Relaxed crystal structures

BaS2 (I4/mcm), relaxed in r2SCAN+rVV10:
{"group": "I4/mcm", "cell": {"a": 6.332, "c": 8.158}, "sites": [["Ba", "4a", 0, 0, 0.25], ["S", "8h", 0.1179, 0.6179, 0]]}
